Relaxed point defects in LiCaN (P42/mmc)

Each is one defect in a periodic cell, named by the atoms that it adds and removes. Nearby atoms may have rearranged, and its site needn't be the most stable one. Unless it was free, the lattice is the bulk crystal's, which may come from another functional.

One N vacancy (Ca16Li16N15, charge +3), loosely relaxed in r2SCAN:
47
Lattice="0 7.5617 -6.4198 7.5617 0 -6.4198 -7.5617 0 -6.4198" pbc="T T T"
Ca -0.001 7.229 -17.494
N -1.871 7.547 -16.067
N 1.879 7.552 -16.077
Ca 0.004 4.106 -14.625
Li -5.652 5.672 -12.836
N -3.78 5.678 -12.843
Li -1.907 5.673 -12.849
N -0.001 5.688 -12.844
Li 1.906 5.673 -12.835
N 3.782 5.678 -12.844
Ca -3.781 3.776 -11.253
Ca 3.784 3.764 -11.255
Ca -0.01 4.106 -11.063
Li -1.863 1.889 -9.674
Li 1.865 1.891 -9.675
N 1.88 3.794 -9.66
Li 2.06 5.673 -9.661
Li -5.696 1.892 -9.591
Li 5.698 1.89 -9.589
N -5.676 3.795 -9.62
N -1.89 3.791 -9.643
N 5.672 3.79 -9.609
Li -5.5 5.674 -9.622
Li -2.058 5.67 -9.603
Li 5.502 5.67 -9.644
N -1.87 7.549 -9.604
N 1.883 7.552 -9.621
Ca 0.011 7.235 -8.189
Ca -3.774 0.006 -8.027
Ca 3.775 0.02 -8.027
Ca 0 0.057 -7.999
Ca 0.004 3.73 -8.012
Ca -3.785 3.758 -8.01
Ca 3.767 3.777 -8.012
Li 5.609 1.91 -6.454
Li -5.606 1.869 -6.386
N -3.79 1.88 -6.419
Li -1.895 1.894 -6.43
N 0.001 1.898 -6.424
Li 1.898 1.888 -6.415
N 3.793 1.889 -6.426
N 0.004 5.647 -6.422
Li -1.903 5.671 -6.431
Ca -3.763 0.003 -4.817
Ca 3.784 0.022 -4.819
Ca -0.003 0.058 -4.845
Ca 0.002 3.728 -4.828

One N vacancy (Ca16Li16N15, charge +1), relaxed in r2SCAN:
47
Lattice="0 7.5617 -6.4198 7.5617 0 -6.4198 -7.5617 0 -6.4198" pbc="T T T"
Ca 0.004 7.356 -17.551
N -1.885 7.552 -16.058
N 1.886 7.552 -16.053
Ca -0.002 3.986 -14.552
Li -1.882 1.888 -12.843
Li 1.884 1.894 -12.841
N -3.78 5.67 -12.842
Li -1.899 5.695 -12.843
N -0.001 5.693 -12.843
Li 1.899 5.687 -12.841
N 3.782 5.67 -12.842
Ca -3.776 3.775 -11.241
Ca 3.779 3.77 -11.242
Ca -0.002 3.987 -11.134
Li -1.859 1.89 -9.679
Li 1.862 1.891 -9.68
Li -5.7 1.891 -9.586
Li 5.702 1.891 -9.585
N -5.676 3.791 -9.628
N -1.883 3.79 -9.632
N 1.885 3.791 -9.64
N 5.679 3.792 -9.632
Li -5.577 5.672 -9.625
Li -1.983 5.672 -9.623
Li 1.985 5.672 -9.642
Li 5.579 5.672 -9.64
N -1.885 7.553 -9.625
N 1.887 7.553 -9.632
Ca 0.004 7.355 -8.133
Ca -3.783 0.006 -8.02
Ca 0 0.029 -8.018
Ca 3.784 0.011 -8.019
Ca -3.784 3.768 -8.022
Ca 0.002 3.751 -8.015
Ca 3.783 3.774 -8.024
N -3.814 1.887 -6.422
Li -1.903 1.89 -6.424
N 0.001 1.89 -6.423
Li 1.905 1.891 -6.421
N 3.816 1.896 -6.423
Li 1.901 5.648 -6.422
Li -1.896 5.655 -6.424
N 0.003 5.651 -6.422
Ca -3.782 0.007 -4.824
Ca 0 0.03 -4.826
Ca 3.786 0.013 -4.826
Ca 0.002 3.753 -4.829

One N vacancy (Ca16Li16N15, charge +2, atomic moments summing to 0.3 μB), relaxed in r2SCAN:
47
Lattice="0 7.5617 -6.4198 7.5617 0 -6.4198 -7.5617 0 -6.4198" pbc="T T T"
Ca 0.001 7.307 -17.518
N -1.879 7.552 -16.066
N 1.885 7.554 -16.072
Ca 0.001 4.036 -14.588
Li -5.658 5.658 -12.836
N -3.78 5.672 -12.842
Li -1.901 5.685 -12.849
N -0.001 5.679 -12.842
Li 1.901 5.679 -12.835
N 3.782 5.672 -12.842
Ca -3.78 3.776 -11.246
Ca 3.787 3.772 -11.247
Ca -0.008 4.036 -11.098
Li -1.872 1.889 -9.657
Li 1.874 1.891 -9.662
N 1.881 3.79 -9.658
Li -5.688 1.892 -9.608
Li 5.69 1.89 -9.603
N -5.68 3.792 -9.619
N -1.886 3.789 -9.643
N 5.678 3.789 -9.613
Li -5.549 5.672 -9.629
Li -2.01 5.671 -9.616
Li 2.011 5.672 -9.649
Li 5.551 5.671 -9.635
N -1.878 7.553 -9.608
N 1.886 7.554 -9.622
Ca 0.01 7.308 -8.166
Ca -3.78 0.005 -8.021
Ca 0.002 0.039 -8.009
Ca 3.777 0.01 -8.02
Ca 0.002 3.74 -8.012
Ca -3.782 3.769 -8.018
Ca 3.775 3.777 -8.02
Li -5.647 1.888 -6.402
N -3.81 1.886 -6.421
Li -1.903 1.89 -6.429
N 0.001 1.891 -6.423
Li 1.905 1.892 -6.417
N 3.812 1.894 -6.424
Li 5.649 1.893 -6.441
Li -1.9 5.665 -6.429
N 0.003 5.663 -6.423
Ca -3.773 0.005 -4.823
Ca 0 0.041 -4.835
Ca 3.784 0.012 -4.825
Ca -0.001 3.742 -4.834

One Ca vacancy (Ca15Li16N16, charge -2), loosely relaxed in r2SCAN:
47
Lattice="0 7.5617 -6.4198 7.5617 0 -6.4198 -7.5617 0 -6.4198" pbc="T T T"
N 2.118 7.557 -15.796
Ca -0.001 7.561 -14.58
Ca -0.002 3.909 -14.536
N -0.005 2.122 -13.099
N 0 5.733 -12.868
Li -1.912 5.753 -12.934
Li 1.912 5.754 -12.934
N -3.823 5.664 -12.782
N 3.824 5.665 -12.783
Li -1.825 1.875 -12.74
Li 1.819 1.879 -12.742
Li -5.739 5.683 -12.739
Li 5.738 5.681 -12.741
Ca -0.002 3.801 -11.333
Ca -3.783 3.783 -11.234
Ca 3.781 3.784 -11.233
Ca -0.003 7.561 -11.237
Ca -3.758 7.557 -11.134
Ca 3.756 7.556 -11.13
Li -1.876 1.822 -9.73
Li 1.876 1.82 -9.729
N -1.899 3.739 -9.691
N 1.896 3.735 -9.691
N -5.67 3.819 -9.692
N 5.667 3.823 -9.689
Li -5.688 5.736 -9.732
Li 5.682 5.738 -9.729
N 1.822 7.559 -9.602
Li -5.756 1.91 -9.537
Li 5.754 1.911 -9.533
Li -1.807 5.648 -9.534
Li 1.802 5.646 -9.533
N -2.118 0.001 -9.376
Ca -0.001 3.655 -8.121
Ca -3.784 3.776 -8.027
Ca 3.78 3.776 -8.025
Ca -3.908 0.002 -7.935
Ca 3.901 0.001 -7.934
Ca 0 7.555 -7.884
N 0.001 5.438 -6.673
Li -1.916 1.804 -6.516
Li 1.91 1.806 -6.51
N -0.003 1.827 -6.449
N -3.828 1.896 -6.357
N 3.82 1.893 -6.355
Ca -0.002 3.755 -4.917
N -1.827 0 -3.179

One Ca vacancy (Ca15Li16N16, charge -1, atomic moments summing to 0.7 μB), loosely relaxed in r2SCAN:
47
Lattice="0 7.5617 -6.4198 7.5617 0 -6.4198 -7.5617 0 -6.4198" pbc="T T T"
N 2.089 7.549 -15.828
Ca -0.006 3.888 -14.519
Ca -0.003 7.56 -14.549
Ca 3.889 7.555 -14.374
N -0.013 2.099 -13.066
Li -1.908 5.733 -12.915
N 0.001 5.726 -12.874
Li 1.91 5.737 -12.92
N -3.814 5.675 -12.793
N 3.823 5.674 -12.788
Li -1.842 1.868 -12.74
Li 1.826 1.865 -12.739
Li -5.721 5.692 -12.742
Li 5.731 5.694 -12.738
Ca -0.004 3.819 -11.32
Ca -3.783 3.781 -11.237
Ca 3.78 3.78 -11.238
Ca -3.735 7.558 -11.15
Ca -0.001 7.56 -11.235
Li -1.868 1.841 -9.731
Li 1.862 1.829 -9.735
N -1.891 3.747 -9.681
N 1.887 3.736 -9.684
N -5.675 3.811 -9.68
N 5.67 3.824 -9.682
Li -5.698 5.716 -9.732
Li 5.697 5.73 -9.735
Li -5.74 1.905 -9.551
Li -1.824 5.653 -9.551
N 1.831 7.558 -9.594
Li 5.741 1.911 -9.545
Li 1.817 5.648 -9.545
N -2.093 0.009 -9.408
Ca 0.001 3.67 -8.098
Ca -3.89 0.002 -7.956
Ca -3.783 3.779 -8.024
Ca 3.778 3.778 -8.024
N 0.009 5.463 -6.644
Li -1.914 1.821 -6.5
N -0.004 1.831 -6.453
Li 1.905 1.824 -6.494
N -3.828 1.884 -6.37
N 3.813 1.884 -6.369
Ca 0.001 3.74 -4.9
Ca 3.734 0.001 -4.729
N -1.831 0.001 -3.174
Ca -0.001 0 -1.484

One interstitial N atom (Ca16Li16N17, charge +1, atomic moments summing to 1.2 μB), loosely relaxed in r2SCAN:
49
Lattice="0 7.5617 -6.4198 7.5617 0 -6.4198 -7.5617 0 -6.4198" pbc="T T T"
Ca 0.005 7.44 -17.648
Ca -0.004 3.902 -14.458
N -0.001 1.452 -13.305
Li -1.898 5.708 -12.87
Li 1.898 5.704 -12.872
N -0.001 5.751 -12.88
Li -5.662 5.634 -12.813
Li 5.665 5.638 -12.811
N -3.78 5.672 -12.841
N 3.781 5.672 -12.841
N 0.002 2.329 -12.379
Ca -3.789 3.765 -11.224
Ca 3.789 3.761 -11.225
Ca -0.001 4.179 -11.037
N -1.873 0.009 -9.685
N 1.878 0.009 -9.68
Li -1.842 1.918 -9.706
Li 1.844 1.918 -9.706
N -1.898 7.527 -9.672
N 1.902 7.527 -9.671
Li -5.718 1.863 -9.556
Li 5.719 1.863 -9.556
N -5.686 3.771 -9.578
N -1.902 3.815 -9.592
N 1.901 3.815 -9.592
N 5.683 3.772 -9.582
Li -5.639 5.671 -9.627
Li -2.095 5.672 -9.63
Li 2.097 5.67 -9.635
Li 5.64 5.672 -9.637
Ca 0.001 7.162 -8.224
Ca 0.001 0.041 -8.054
Ca -3.771 0.016 -8.04
Ca 3.774 0.019 -8.04
Ca 0.001 3.714 -7.976
Ca -3.781 3.772 -8.006
Ca 3.78 3.774 -8.007
Li -5.644 1.892 -6.429
N -3.792 1.888 -6.422
Li -1.896 1.89 -6.421
N 0.001 1.892 -6.422
Li 1.897 1.89 -6.423
N 3.793 1.893 -6.422
Li 5.646 1.89 -6.415
N 0.003 5.589 -6.384
Ca 0.001 0.069 -4.872
Ca -3.779 0.007 -4.836
Ca 3.782 0.01 -4.837
Ca -0.001 3.738 -4.785

One interstitial N atom (Ca16Li16N17, charge +3), loosely relaxed in r2SCAN:
49
Lattice="0 7.5617 -6.4198 7.5617 0 -6.4198 -7.5617 0 -6.4198" pbc="T T T"
Ca 0.181 7.488 -17.562
Li 1.86 5.586 -15.896
N 1.865 7.485 -15.81
Ca -0.046 3.877 -14.452
Ca -3.754 7.42 -14.45
Ca -0.087 7.537 -14.365
Ca 3.804 7.537 -14.354
N 0.751 1.911 -12.908
Li 1.866 5.696 -12.898
N -0.032 5.603 -12.774
N 3.765 5.602 -12.762
N -3.804 5.708 -12.783
Li -1.919 5.65 -12.67
Li 5.655 5.671 -12.671
Li -1.925 1.836 -12.452
N 1.914 1.45 -12.443
Ca -3.805 3.818 -11.201
Ca -0.052 7.52 -11.192
Ca 3.759 7.502 -11.187
Ca 3.637 3.847 -11.124
Ca 0.108 3.856 -11.131
Ca -3.989 7.481 -11.13
N -1.868 0.001 -9.674
N -1.881 3.771 -9.666
Li -1.919 5.667 -9.7
Li 5.667 5.668 -9.706
Li -1.915 1.884 -9.614
Li 5.645 1.883 -9.62
N 5.613 3.774 -9.638
N -1.953 7.558 -9.635
Li 1.865 1.861 -9.458
N -5.693 3.65 -9.526
N 1.864 3.797 -9.488
Li 1.858 5.723 -9.488
Li -5.657 1.931 -8.252
Ca -0.082 3.77 -7.957
Ca -3.777 3.909 -8.041
Ca -0.062 7.453 -8.023
Ca 3.801 3.768 -7.946
Li 1.834 1.861 -6.585
N -4.471 1.892 -6.491
Li 1.868 5.636 -6.484
N -0.02 5.707 -6.369
N -0.106 1.875 -6.312
N 3.758 1.877 -6.282
Li -2.015 1.83 -6.153
Ca -0.047 3.8 -4.786
Li 1.89 1.878 -3.95
N 1.87 0.122 -3.068

One interstitial N atom (Ca16Li16N17, charge -1), loosely relaxed in r2SCAN:
49
Lattice="0 7.5617 -6.4198 7.5617 0 -6.4198 -7.5617 0 -6.4198" pbc="T T T"
Li -1.869 5.672 -16.054
Li 1.87 5.671 -16.051
Ca 0 3.749 -14.352
N 0.002 1.396 -13.346
Li -1.89 5.701 -12.88
Li 1.889 5.696 -12.877
N -0.003 5.798 -12.898
Li -1.821 1.881 -12.847
Li 1.822 1.9 -12.837
Li -5.67 5.64 -12.802
Li 5.674 5.645 -12.805
N -3.78 5.67 -12.841
N 3.782 5.671 -12.841
N -0.002 2.386 -12.339
Ca 0.002 0.031 -11.335
Ca -3.768 3.751 -11.213
Ca 3.773 3.752 -11.212
Ca -0.001 4.123 -11.055
Li -1.789 1.935 -9.787
Li 1.791 1.934 -9.785
N -1.892 0.02 -9.683
N 1.892 0.017 -9.68
N -1.926 7.521 -9.724
N 1.927 7.52 -9.728
N -5.667 3.761 -9.582
N 5.67 3.764 -9.584
Li -2.059 5.672 -9.63
Li 2.06 5.671 -9.634
Li -5.772 1.846 -9.475
Li 5.773 1.847 -9.477
N -1.927 3.823 -9.535
N 1.929 3.822 -9.539
Ca 0.002 7.219 -8.205
Ca -0.002 0.039 -8.087
Ca 3.789 0.028 -8.051
Ca -3.791 0.029 -8.049
Ca 0.001 3.741 -7.975
Ca -3.789 3.772 -8.001
Ca 3.788 3.775 -8.002
N -3.803 1.887 -6.423
Li -1.903 1.893 -6.422
N 0 1.893 -6.423
Li 1.903 1.889 -6.422
N 3.804 1.896 -6.422
N 0.004 5.54 -6.364
Ca 0 0.041 -4.873
Ca -3.786 0.007 -4.844
Ca 3.788 0.01 -4.843
Ca 0.003 3.74 -4.753

One interstitial N atom (Ca16Li16N17, charge -3), loosely relaxed in r2SCAN:
49
Lattice="0 7.5617 -6.4198 7.5617 0 -6.4198 -7.5617 0 -6.4198" pbc="T T T"
Ca 0.168 7.56 -17.77
Li 1.878 5.674 -16.005
Ca -0.05 7.561 -14.451
Ca 3.811 7.561 -14.457
Ca -0.032 3.83 -14.443
N -0.131 2.139 -12.842
N -3.668 5.423 -12.845
Li -1.858 5.636 -12.842
Li 5.629 5.65 -12.843
Li -5.689 5.716 -12.843
N 0.019 5.723 -12.842
N 3.759 5.729 -12.842
Li 1.887 5.766 -12.844
Ca -3.772 3.731 -11.245
Ca -0.026 3.83 -11.242
Ca 3.787 3.842 -11.24
Li 1.879 5.674 -9.681
N -1.903 0 -9.625
Li -1.9 1.878 -9.634
Li 1.883 1.888 -9.585
N -5.678 3.78 -9.631
N -1.9 3.782 -9.635
N 1.882 3.781 -9.63
N 5.659 3.78 -9.634
Li -1.899 5.684 -9.634
Li 5.661 5.683 -9.631
N 1.878 0 -9.454
Ca -0.031 3.725 -8.026
Ca 3.792 3.731 -8.021
Ca -3.768 3.84 -8.024
Ca -3.974 0.003 -7.915
N -5.681 0 -6.42
Li -5.67 1.845 -6.421
N 0.003 1.837 -6.423
Li 1.875 1.796 -6.424
N 3.743 1.836 -6.424
Li -1.867 1.914 -6.422
Li 5.62 1.926 -6.423
N -3.668 2.163 -6.421
N -0.131 5.401 -6.423
Ca -3.967 0.002 -4.932
Ca -0.054 0 -4.814
Ca 3.819 0 -4.81
Ca -0.027 3.724 -4.817
N 1.88 0 -3.399
Li 1.885 1.888 -3.26
N -1.901 0 -3.214
Li -1.901 1.878 -3.212
Ca 0.176 -0.001 -1.496

One interstitial N atom (Ca16Li16N17, charge +2, atomic moments summing to 0.6 μB), loosely relaxed in r2SCAN:
49
Lattice="0 7.5617 -6.4198 7.5617 0 -6.4198 -7.5617 0 -6.4198" pbc="T T T"
Ca 0.004 7.406 -17.598
Ca -0.004 3.936 -14.509
N 0.004 1.426 -13.257
Li -1.906 5.705 -12.873
N -0.003 5.733 -12.877
Li 1.905 5.699 -12.865
Li -5.654 5.639 -12.811
Li 5.658 5.644 -12.818
N -3.78 5.674 -12.841
N 3.781 5.673 -12.841
N -0.002 2.357 -12.427
Ca -3.797 3.766 -11.237
Ca 3.792 3.761 -11.238
Ca -0.009 4.2 -11.016
N -1.878 0.006 -9.677
N 1.885 0.009 -9.678
Li -1.852 1.911 -9.694
Li 1.854 1.918 -9.696
N -1.893 7.526 -9.664
N 1.901 7.532 -9.67
Li -5.709 1.87 -9.57
Li 5.709 1.862 -9.568
N -5.68 3.775 -9.587
N -1.903 3.81 -9.593
N 1.897 3.816 -9.6
N 5.674 3.771 -9.586
Li -5.613 5.672 -9.622
Li -2.102 5.67 -9.619
Li 2.102 5.672 -9.644
Li 5.614 5.671 -9.641
Ca 0.01 7.144 -8.246
Ca 0.007 0.034 -8.053
Ca -3.764 0.014 -8.031
Ca 3.77 0.02 -8.03
Ca 0.001 3.707 -7.983
Ca -3.778 3.767 -7.996
Ca 3.771 3.774 -7.999
Li -5.633 1.883 -6.409
N -3.79 1.884 -6.421
Li -1.896 1.889 -6.427
N 0.001 1.891 -6.422
Li 1.898 1.891 -6.416
N 3.792 1.893 -6.422
Li 5.635 1.897 -6.433
N 0.005 5.608 -6.388
Ca 0 0.074 -4.863
Ca -3.769 0.006 -4.839
Ca 3.779 0.014 -4.841
Ca -0.005 3.747 -4.788

One interstitial N atom (Ca16Li16N17, charge -2, atomic moments summing to 0.8 μB), relaxed in r2SCAN:
49
Lattice="0 7.5617 -6.4198 7.5617 0 -6.4198 -7.5617 0 -6.4198" pbc="T T T"
Li 1.875 5.673 -15.984
Ca -0.041 3.837 -14.448
Ca -3.93 7.529 -14.383
Ca 3.8 7.548 -14.445
Li 1.803 1.857 -12.841
N -0.153 2.145 -12.84
N -3.647 5.42 -12.845
Li -1.842 5.643 -12.843
Li -5.603 5.705 -12.844
N 0.029 5.733 -12.842
Li 1.899 5.745 -12.842
N 3.78 5.669 -12.843
Ca 0.13 0.034 -11.306
Ca -3.93 7.528 -11.303
Ca -3.759 3.725 -11.243
Ca -0.04 3.838 -11.236
Ca 3.765 3.787 -11.249
Ca 3.802 7.549 -11.241
N 5.659 3.781 -9.674
Li 1.876 5.673 -9.7
N -1.898 0 -9.632
Li -1.892 1.882 -9.616
Li 1.887 1.889 -9.565
N -5.678 3.781 -9.633
N -1.903 3.781 -9.593
N 1.884 3.781 -9.632
Li -1.908 5.681 -9.615
Li 5.653 5.68 -9.649
N 1.878 0 -9.466
Ca -0.04 0.014 -8.018
Ca 3.802 3.724 -8.023
Ca -3.797 3.787 -8.016
Ca -0.004 3.775 -8.024
N -5.68 0 -6.422
Li 1.863 1.817 -6.423
N 3.734 1.825 -6.423
Li -1.896 1.907 -6.422
N -0.018 1.899 -6.422
Li 5.604 1.92 -6.423
N -3.751 2.009 -6.422
N -0.049 5.55 -6.424
Li -1.903 5.656 -6.424
Ca -0.039 0.014 -4.826
Ca -0.003 3.776 -4.822
N 1.879 0 -3.38
Li 1.888 1.889 -3.281
N -1.898 0 -3.213
Li -1.893 1.881 -3.23
Ca 0.13 0.035 -1.538

One interstitial Ca atom (Ca17Li16N16, charge +2), relaxed in r2SCAN:
49
Lattice="0 7.5617 -6.4198 7.5617 0 -6.4198 -7.5617 0 -6.4198" pbc="T T T"
Ca -0.165 7.379 -17.65
Li -1.894 5.652 -15.956
Li 1.889 5.68 -16.027
N -1.923 7.524 -16.032
Ca -0.024 3.798 -14.441
Ca -3.769 7.505 -14.442
Ca -0.035 7.526 -14.441
Ca 3.812 7.526 -14.438
Li -1.893 5.653 -12.926
N 0.097 1.87 -12.819
N -3.765 5.616 -12.847
Li 1.889 5.641 -12.841
N -0.02 5.687 -12.848
N 3.797 5.686 -12.846
Ca 1.888 1.867 -11.268
Ca -3.774 3.764 -11.23
Ca -0.166 3.922 -11.234
Ca 3.942 3.922 -11.23
Ca -3.619 7.377 -11.231
Ca -0.008 7.538 -11.23
Ca 3.785 7.539 -11.231
N 1.89 0.08 -9.679
N 1.888 3.657 -9.681
Li -1.886 1.871 -9.607
Li 5.663 1.871 -9.606
N -5.674 3.736 -9.556
N -1.921 3.78 -9.613
N 5.699 3.78 -9.613
Li 1.889 5.619 -9.613
N -1.864 7.524 -9.612
N 1.889 7.561 -9.565
Li -1.892 5.652 -9.535
Li 1.889 1.87 -8.746
Ca -3.764 3.797 -8.023
Ca -0.031 3.775 -8.02
Ca 3.808 3.774 -8.021
Ca -0.016 7.505 -8.024
Li -5.674 1.877 -7.391
N 0.013 1.87 -6.474
N 3.762 1.871 -6.475
Li -1.892 5.652 -6.505
N -3.883 1.873 -6.396
Li -1.927 1.87 -6.446
Li 5.703 1.869 -6.447
N -0.019 5.616 -6.428
Li 1.889 5.661 -6.424
Li 1.888 1.869 -6.251
Ca -0.011 3.764 -4.813
Li 1.888 1.869 -3.41

N in place of one Li atom (Ca16Li15N17, charge +2), loosely relaxed in r2SCAN:
48
Lattice="0 7.5617 -6.4198 7.5617 0 -6.4198 -7.5617 0 -6.4198" pbc="T T T"
Ca 0.108 7.479 -17.616
N -1.888 7.559 -16.092
Li 1.893 5.666 -16.038
N 1.893 7.544 -16.007
Ca 0.072 3.849 -14.502
Ca -3.87 7.48 -14.494
Ca -0.047 7.553 -14.446
Ca 3.829 7.554 -14.44
N 0.001 5.63 -12.862
N 3.777 5.619 -12.861
Li 1.889 5.701 -12.9
N 0.687 1.823 -12.847
Li -1.785 1.933 -12.757
N -3.78 5.697 -12.848
Li -1.888 5.659 -12.816
Li 5.67 5.653 -12.817
N 1.877 2.415 -12.641
Ca -3.768 3.773 -11.255
Ca -0.009 7.548 -11.257
Ca 3.797 7.552 -11.268
Ca 0.162 3.84 -11.216
Ca 3.61 3.831 -11.213
Ca -3.891 7.477 -11.204
Li -1.884 1.881 -9.656
N -5.673 3.788 -9.664
N -1.89 3.764 -9.666
N 5.673 3.763 -9.669
Li -1.881 5.66 -9.684
Li 5.655 5.66 -9.679
N 1.897 7.537 -9.674
N -1.896 7.559 -9.674
Li 1.894 5.664 -9.596
Li 1.89 1.884 -9.521
N 1.885 3.792 -9.53
Ca -3.857 3.842 -8.09
Ca 0.094 7.479 -8.086
Ca -0.048 3.771 -8.021
Ca 3.827 3.773 -8.029
Li 1.895 1.884 -6.462
Li 1.892 5.595 -6.457
N -4.503 1.807 -6.425
N -0.083 1.877 -6.428
N 3.872 1.886 -6.431
N 0.003 5.703 -6.43
Li -1.978 1.923 -6.316
Ca -0.012 3.776 -4.842
Li 1.889 1.881 -3.272
Li -1.895 1.881 -3.236

N in place of one Li atom (Ca16Li15N17, charge +4), loosely relaxed in r2SCAN:
48
Lattice="0 7.5617 -6.4198 7.5617 0 -6.4198 -7.5617 0 -6.4198" pbc="T T T"
Ca 0.082 7.341 -17.559
N 1.889 7.546 -16.01
Li 1.89 5.674 -15.901
Ca -0.02 3.911 -14.579
Ca -3.761 7.432 -14.572
Li 1.89 5.692 -13.003
N 0.001 5.609 -12.907
N 3.778 5.619 -12.909
N -3.782 5.724 -12.907
N 0.696 1.887 -12.81
N 1.881 1.891 -12.803
Li -1.89 5.672 -12.794
Li 5.672 5.67 -12.795
Li -1.947 1.9 -12.378
Ca -3.844 3.801 -11.28
Ca 0.066 7.541 -11.288
Ca 3.722 7.549 -11.283
Ca 0.09 3.999 -11.135
Ca 3.695 3.999 -11.139
Ca -3.869 7.342 -11.142
N -1.892 0.005 -9.765
N -1.893 3.779 -9.769
N 5.673 3.779 -9.768
Li -1.887 1.892 -9.652
Li -1.892 5.673 -9.714
Li 5.67 5.673 -9.706
N -5.672 3.797 -9.588
N 1.89 3.797 -9.589
N 1.89 7.544 -9.587
Li 1.89 1.89 -9.539
Li 1.892 5.668 -9.483
Ca -3.763 3.91 -8.157
Ca -0.023 7.433 -8.152
Ca -0.061 0.034 -8.017
Ca 3.844 0.038 -8.021
Ca -0.062 3.745 -8.027
Ca 3.842 3.747 -8.026
Li 1.891 5.647 -6.584
Li 1.892 1.892 -6.532
N 0.004 5.719 -6.489
N -4.496 1.895 -6.389
N -0.04 1.893 -6.426
N 3.825 1.898 -6.428
Li -1.825 1.882 -5.942
Ca 0.06 3.798 -4.858
N -1.886 0.007 -3.352
Li 1.889 1.89 -3.273
Li -1.895 1.893 -3.227

N in place of one Li atom (Ca16Li15N17, charge -2), loosely relaxed in r2SCAN:
48
Lattice="0 7.5617 -6.4198 7.5617 0 -6.4198 -7.5617 0 -6.4198" pbc="T T T"
Li 1.865 5.67 -16.052
N 1.869 7.558 -15.984
Ca 0.025 3.681 -14.388
Ca -0.033 7.546 -14.448
Ca 3.768 7.54 -14.448
N -0.308 1.901 -12.844
N -3.812 5.686 -12.844
Li -1.918 5.699 -12.843
N -0.019 5.652 -12.846
Li 1.863 5.665 -12.844
N 3.74 5.658 -12.843
Ca 0.031 0.112 -11.292
Ca 0.034 3.685 -11.298
Ca 3.669 3.667 -11.301
Ca -3.789 3.798 -11.243
Ca -0.036 7.542 -11.239
Ca 3.776 7.544 -11.24
N -5.698 3.782 -9.702
N 1.871 7.558 -9.707
N -1.907 0.001 -9.646
Li -1.914 1.89 -9.621
Li 1.866 1.89 -9.573
N -1.918 3.781 -9.636
N 1.864 3.782 -9.557
N 5.642 3.781 -9.64
Li -1.917 5.672 -9.624
Li 1.864 5.67 -9.633
Li 5.644 5.672 -9.643
Ca -3.891 0.108 -7.973
Ca -3.885 3.666 -7.967
Ca -0.034 3.801 -8.022
Ca 3.779 3.798 -8.023
N -4.77 1.873 -6.426
N -3.359 1.879 -6.424
Li -1.689 1.921 -6.422
N 0.104 1.876 -6.423
Li 1.892 1.895 -6.424
N 3.69 1.884 -6.425
Li 5.486 1.88 -6.422
Li -1.922 5.635 -6.423
N -0.02 5.701 -6.422
Li 1.867 5.693 -6.424
Ca -3.887 0.111 -4.875
Ca -0.024 3.801 -4.825
Li 1.868 1.89 -3.274
N -1.908 0.002 -3.196
Li -1.914 1.891 -3.229
Ca 0.038 0.108 -1.554

N in place of one Li atom (Ca16Li15N17, charge +3, atomic moments summing to 0.7 μB), loosely relaxed in r2SCAN:
48
Lattice="0 7.5617 -6.4198 7.5617 0 -6.4198 -7.5617 0 -6.4198" pbc="T T T"
Ca 0.089 7.419 -17.583
N -1.893 7.56 -16.114
Li 1.893 5.669 -15.992
N 1.895 7.546 -16.01
Ca 0.04 3.884 -14.537
Ca -3.831 7.445 -14.53
N 0 5.615 -12.872
N 3.778 5.616 -12.872
N -3.781 5.716 -12.864
Li 1.889 5.7 -12.92
N 0.683 1.844 -12.844
Li -1.89 5.668 -12.813
Li 5.67 5.661 -12.812
Li -1.833 1.922 -12.664
N 1.877 2.229 -12.641
Ca -3.787 3.776 -11.271
Ca 0.008 7.553 -11.26
Ca 3.777 7.556 -11.273
Ca 0.117 3.9 -11.178
Ca 3.662 3.9 -11.187
Ca -3.876 7.419 -11.174
Li -1.889 1.884 -9.658
N -1.889 3.769 -9.698
N 5.656 3.769 -9.7
Li -1.889 5.664 -9.69
Li 5.662 5.664 -9.682
N 1.897 7.541 -9.653
N -1.9 7.561 -9.697
N -5.664 3.79 -9.635
N 1.896 3.794 -9.565
Li 1.894 5.668 -9.583
Li 1.892 1.887 -9.53
Ca -3.819 3.878 -8.106
Ca 0.05 7.441 -8.122
Ca -0.051 0.007 -8.032
Ca 3.831 0.007 -8.019
Ca -0.047 3.761 -8.023
Ca 3.829 3.762 -8.014
Li 1.895 1.885 -6.481
Li 1.891 5.63 -6.49
N -4.494 1.841 -6.423
N -0.068 1.88 -6.429
N 3.86 1.887 -6.432
N 0.001 5.714 -6.444
Li -1.931 1.909 -6.226
Ca 0.01 3.778 -4.84
Li 1.892 1.884 -3.274
Li -1.897 1.884 -3.237

N in place of one Li atom (Ca16Li15N17, charge -1, atomic moments summing to 0.6 μB), loosely relaxed in r2SCAN:
48
Lattice="0 7.5617 -6.4198 7.5617 0 -6.4198 -7.5617 0 -6.4198" pbc="T T T"
Li 1.841 5.671 -16.052
N 1.874 7.561 -16.019
Ca 0.016 3.694 -14.391
Ca -0.028 7.545 -14.449
Ca 3.765 7.553 -14.441
N -0.298 1.9 -12.842
N -3.804 5.672 -12.844
Li -1.908 5.68 -12.843
N -0.014 5.652 -12.843
Li 1.864 5.673 -12.844
N 3.746 5.663 -12.844
Ca 0.019 0.094 -11.289
Ca 0.015 3.696 -11.295
Ca 3.702 3.764 -11.264
Ca -3.791 3.788 -11.241
Ca -0.025 7.546 -11.238
Ca 3.766 7.554 -11.246
Li -1.91 1.891 -9.653
N -5.691 3.782 -9.67
N 5.634 3.78 -9.67
N 1.875 7.56 -9.669
N -1.928 0.002 -9.611
Li 1.875 1.89 -9.56
Li 5.652 1.891 -9.614
N -1.928 3.78 -9.599
N 1.869 3.781 -9.597
Li -1.895 5.672 -9.625
Li 1.842 5.671 -9.634
Li 5.666 5.672 -9.643
Ca -3.859 0.011 -8.002
Ca -3.86 3.762 -8.005
Ca -0.023 3.798 -8.025
Ca 3.77 3.786 -8.028
N -4.755 1.879 -6.428
N -3.421 1.883 -6.424
Li -1.715 1.921 -6.42
N 0.078 1.879 -6.424
Li 1.878 1.894 -6.424
N 3.684 1.89 -6.424
Li 5.489 1.882 -6.422
Li -1.912 5.652 -6.423
N -0.014 5.696 -6.424
Li 1.869 5.682 -6.424
Ca -3.858 0.013 -4.845
Ca -0.02 3.799 -4.823
Li 1.876 1.89 -3.287
N -1.928 0.002 -3.238
Ca 0.021 0.094 -1.556
